Relaxed point defects in KBeAlTe3 (C2/c)

Each is one defect in a periodic cell, named by the atoms that it adds and removes. Nearby atoms may have rearranged, and its site needn't be the most stable one. Unless it was free, the lattice is the bulk crystal's, which may come from another functional.

Li in place of one Be atom (Al16Be15K16LiTe48, charge -1), relaxed in r2SCAN+rVV10:
96
Lattice="11.6085 0 -0.0017 0 11.6086 0 -2.8989 0 21.8243" pbc="T T T"
Te 6.747 2.379 0.964
Te 3.927 5.311 0.966
Te 0.893 8.141 0.977
Te 9.656 11.14 0.97
K 0.615 2.009 1.875
K 9.379 5.01 1.912
K 6.387 7.889 1.88
K 3.505 10.74 1.865
Al 8.028 0.789 2.598
Al 5.171 3.675 2.602
Al 2.241 6.538 2.57
Al 10.903 9.477 2.586
Te 0.747 4.878 3.811
Te 9.243 7.977 3.823
Te 3.619 2.063 3.934
Te 6.437 10.866 3.979
Te 3.673 8.046 4.143
Te 0.807 10.918 4.143
Te 9.471 2.257 4.172
Te 6.642 5.113 4.18
Be 2.226 3.588 5.271
Be 7.989 9.435 5.307
Be 5.08 0.765 5.437
Li 10.877 6.525 5.442
Be 10.877 0.686 5.473
Be 5.069 6.49 5.473
Be 7.926 3.571 5.63
Be 2.165 9.425 5.582
Te 0.689 2.273 6.749
Te 3.494 5.109 6.762
Te 6.483 8.064 6.769
Te 9.328 10.909 6.787
Te 3.731 10.847 6.882
Te 6.546 2.046 6.954
Te 9.42 4.861 7.066
Te 0.919 7.955 7.051
Al 2.148 0.77 8.281
Al 4.998 3.656 8.297
Al 7.924 6.524 8.307
Al -0.735 9.455 8.301
K 9.539 2.012 9.044
K 0.737 5.037 9.025
K 3.755 7.906 9.037
K 6.631 10.747 9.069
Te 3.496 2.279 9.934
Te 6.23 5.32 9.917
Te 9.333 8.058 9.911
Te 0.512 11.128 9.908
Te 7.874 0.824 11.911
Te -0.822 3.708 11.937
Te 2.081 6.617 11.903
Te 4.984 9.515 11.945
K 2.25 0.632 12.742
K 5.16 3.533 12.72
K 8.062 6.417 12.71
K -0.629 9.331 12.692
Al 9.407 2.176 13.538
Al 0.714 5.097 13.524
Al 3.6 7.972 13.537
Al 6.52 10.903 13.533
Te -0.656 0.607 14.925
Te 2.269 3.554 14.933
Te 5.153 6.412 14.926
Te 8.076 9.354 14.929
Te 5.017 0.803 15.025
Te 7.886 3.682 15.013
Te -0.789 6.607 15.019
Te 2.08 9.482 15.011
Be 0.707 2.155 16.29
Be 6.515 7.958 16.292
Be 6.556 2.164 16.438
Be 9.429 5.047 16.356
Be 3.632 5.087 16.377
Be 0.748 7.967 16.436
Be 3.625 10.844 16.354
Be -2.173 10.888 16.376
Te 2.238 0.79 17.699
Te -0.637 3.674 17.695
Te 8.042 6.596 17.708
Te 5.17 9.478 17.696
Te 7.916 0.617 17.82
Te 5.002 3.556 17.818
Te 2.109 6.424 17.821
Te -0.807 9.357 17.819
Al -2.147 2.19 19.204
Al 6.555 5.099 19.225
Al 3.665 7.986 19.203
Al 0.75 10.902 19.215
K 4.98 0.612 19.977
K 2.081 3.51 19.993
K -0.826 6.402 20.003
K 7.872 9.316 20.013
Te -0.595 0.847 20.826
Te 8.11 3.737 20.819
Te 5.204 6.648 20.835
Te 2.31 9.546 20.809

Li in place of one Be atom (Al16Be15K16LiTe48, charge +1), relaxed in r2SCAN+rVV10:
96
Lattice="11.6085 0 -0.0017 0 11.6086 0 -2.8989 0 21.8243" pbc="T T T"
Te 6.214 1.981 0.926
Te 3.537 5.052 1.016
Te 9.581 11.039 1.019
Te 0.98 8.285 1.059
K 9.363 5.11 1.641
K 0.639 2.16 1.823
K 6.302 7.811 1.774
K 3.708 10.912 1.784
Al 7.883 0.761 2.521
Al 4.938 3.522 2.614
Al 2.158 6.545 2.647
Al 10.807 9.378 2.579
Te 9.285 2.514 3.753
Te 9.353 7.689 3.903
Te 6.461 5.129 4.008
Te 6.484 10.736 3.995
Te 3.453 1.984 4.147
Te 0.697 4.965 4.095
Te 3.63 8.071 4.15
Te 0.381 10.736 4.596
Be 8.02 9.245 5.221
Be 7.878 3.671 5.365
Be 5.088 0.634 5.46
Li 10.852 1.439 5.485
Be -0.718 6.452 5.459
Be 5.069 6.522 5.459
Be 2.277 3.667 5.558
Be 2.136 9.263 5.687
Te 9.743 10.685 6.36
Te 6.717 1.989 6.771
Te 9.474 4.975 6.823
Te 6.507 8.085 6.762
Te 3.69 5.129 6.92
Te 3.686 10.736 6.912
Te 0.83 7.685 7.002
Te 0.853 2.523 7.172
Al 5.227 3.521 8.295
Al 7.991 6.552 8.255
Al -0.631 9.353 8.343
Al 2.274 0.76 8.378
K 9.501 2.175 9.108
K 6.468 10.908 9.131
K 3.846 7.822 9.151
K 0.774 5.131 9.279
Te 9.168 8.287 9.849
Te 6.628 5.054 9.892
Te 0.576 11.043 9.885
Te 3.976 1.94 9.968
Te 8.009 0.733 11.928
Te 5.083 9.442 11.949
Te -0.71 3.64 11.96
Te 2.14 6.623 11.97
K 2.18 0.747 12.764
K 5.079 3.68 12.779
K 8.023 6.53 12.766
K -0.686 9.414 12.758
Al 6.545 10.906 13.54
Al 9.44 2.177 13.563
Al 0.732 5.105 13.568
Al 3.639 8.019 13.588
Te -0.628 0.644 14.981
Te 5.004 0.832 14.964
Te 2.269 3.564 14.977
Te 7.902 3.721 14.969
Te 5.173 6.462 14.977
Te -0.81 6.63 14.991
Te 8.079 9.366 14.96
Te 2.092 9.551 14.989
Be 6.525 8.002 16.348
Be 0.715 2.185 16.36
Be 6.552 2.194 16.36
Be 3.638 5.114 16.365
Be 9.431 5.067 16.361
Be 0.741 8.01 16.37
Be -2.169 10.909 16.366
Be 3.628 10.901 16.361
Te 7.904 0.66 17.745
Te -0.645 3.711 17.745
Te 2.098 6.472 17.742
Te 8.057 6.618 17.74
Te 5.163 9.536 17.726
Te 2.248 0.82 17.767
Te 5.008 3.569 17.758
Te -0.8 9.374 17.771
Al 3.623 8.02 19.142
Al -2.173 2.184 19.172
Al 6.531 5.102 19.181
Al 0.719 10.906 19.208
K 5.076 0.733 19.949
K 2.178 3.684 19.93
K -0.763 6.524 19.954
K 7.946 9.413 19.961
Te -0.748 0.74 20.813
Te 8.002 3.66 20.784
Te 5.1 6.61 20.768
Te 2.202 9.452 20.792

Li in place of one Be atom (Al16Be15K16LiTe48, atomic moments summing to 0.6 μB), relaxed in r2SCAN+rVV10:
96
Lattice="11.6085 0 -0.0017 0 11.6086 0 -2.8989 0 21.8243" pbc="T T T"
Te 6.748 2.379 0.947
Te 3.915 5.305 0.948
Te 0.875 8.12 0.96
Te 9.643 11.126 0.955
K 0.614 2.018 1.845
K 6.396 7.89 1.849
K 3.498 10.736 1.824
K 9.386 5.016 1.872
Al 2.232 6.529 2.533
Al 10.893 9.465 2.546
Al 8.022 0.784 2.561
Al 5.164 3.672 2.561
Te 3.62 2.068 3.944
Te 0.74 4.897 3.853
Te 9.259 7.972 3.865
Te 6.44 10.871 3.993
Te 3.664 8.04 4.141
Te 0.796 10.907 4.144
Te 9.465 2.249 4.173
Te 6.63 5.108 4.181
Be 2.225 3.582 5.28
Be 7.981 9.438 5.316
Be 5.079 0.767 5.436
Be -0.726 0.691 5.47
Be 5.072 6.5 5.468
Li 10.874 6.524 5.48
Be 7.939 3.584 5.616
Be 2.176 9.436 5.571
Te 0.689 2.276 6.75
Te 3.496 5.112 6.753
Te 6.479 8.071 6.775
Te 9.33 10.916 6.782
Te 6.551 2.051 6.942
Te 3.739 10.851 6.888
Te 9.42 4.85 7.081
Te 0.936 7.968 7.05
Al 2.146 0.771 8.289
Al 5.003 3.662 8.299
Al 7.92 6.524 8.315
Al -0.73 9.461 8.304
K 9.542 2.014 9.094
K 0.751 5.033 9.07
K 3.753 7.908 9.085
K 6.647 10.741 9.112
Te 3.486 2.295 9.924
Te 6.229 5.322 9.918
Te 9.34 8.057 9.9
Te 0.514 11.129 9.908
Te 7.866 0.827 11.921
Te -0.832 3.721 11.946
Te 2.071 6.625 11.913
Te 4.972 9.53 11.953
K 5.168 3.525 12.74
K 8.073 6.414 12.737
K -0.627 9.326 12.718
K 2.262 0.624 12.762
Al 9.407 2.177 13.546
Al 0.713 5.099 13.538
Al 3.598 7.974 13.546
Al 6.517 10.903 13.546
Te -0.655 0.603 14.924
Te 2.272 3.548 14.932
Te 5.153 6.41 14.925
Te 8.08 9.349 14.929
Te 5.014 0.804 15.034
Te 7.885 3.678 15.022
Te -0.791 6.608 15.029
Te 2.08 9.481 15.022
Be 0.706 2.152 16.286
Be 6.514 7.956 16.288
Be 6.555 2.162 16.443
Be 9.428 5.044 16.359
Be 3.634 5.084 16.373
Be 0.748 7.965 16.441
Be 3.625 10.843 16.359
Be -2.171 10.887 16.374
Te 2.235 0.789 17.698
Te -0.638 3.669 17.694
Te 8.041 6.596 17.706
Te 5.168 9.471 17.694
Te 7.921 0.619 17.818
Te 5.002 3.556 17.82
Te 2.114 6.423 17.818
Te -0.805 9.357 17.82
Al -2.143 2.187 19.204
Al 6.555 5.099 19.223
Al 3.666 7.983 19.202
Al 0.748 10.904 19.215
K 4.984 0.61 19.935
K 2.082 3.513 19.953
K -0.819 6.404 19.953
K 7.876 9.321 19.969
Te -0.593 0.847 20.833
Te 8.11 3.734 20.821
Te 5.205 6.647 20.84
Te 2.31 9.545 20.809
